Relaxed structures from a DFT study of the gas-phase reaction MoOCl4 + SiH(OSiH3)3 → MoH(O)Cl3 + SiCl(OSiH3)3; second reactant: a molecular model of a hydride, surface modeled: silica

They can include metastable forms and fragments. Learned potentials proposed many of the starting structures.

The reactants' complex (4 Cl, 10 H, 1 Mo, 4 O and 4 Si atoms, singlet), relaxed in ωB97X-D3(BJ):
23
pbc="F F F"
Mo -3.164 -0.179 -0.205
Cl -2.843 0.948 1.753
Cl -2.363 -2.053 0.848
Cl -2.763 -1.179 -2.214
Cl -3.19 1.836 -1.296
O -4.762 -0.456 -0.09
Si 3.107 0.067 -1.456
H 3.158 1.433 -2.03
H 3.963 -0.846 -2.25
H 3.573 0.098 -0.047
O 1.552 -0.471 -1.528
Si 0.371 -1.023 -0.561
H -0.267 -2.174 -1.188
O 0.977 -1.382 0.893
Si 0.826 -0.954 2.476
H 2.189 -0.862 3.054
H 0.151 0.364 2.575
H 0.04 -1.981 3.199
O -0.712 0.245 -0.393
Si -0.111 1.822 -0.397
H -0.952 2.681 0.451
H -0.03 2.317 -1.787
H 1.251 1.749 0.191
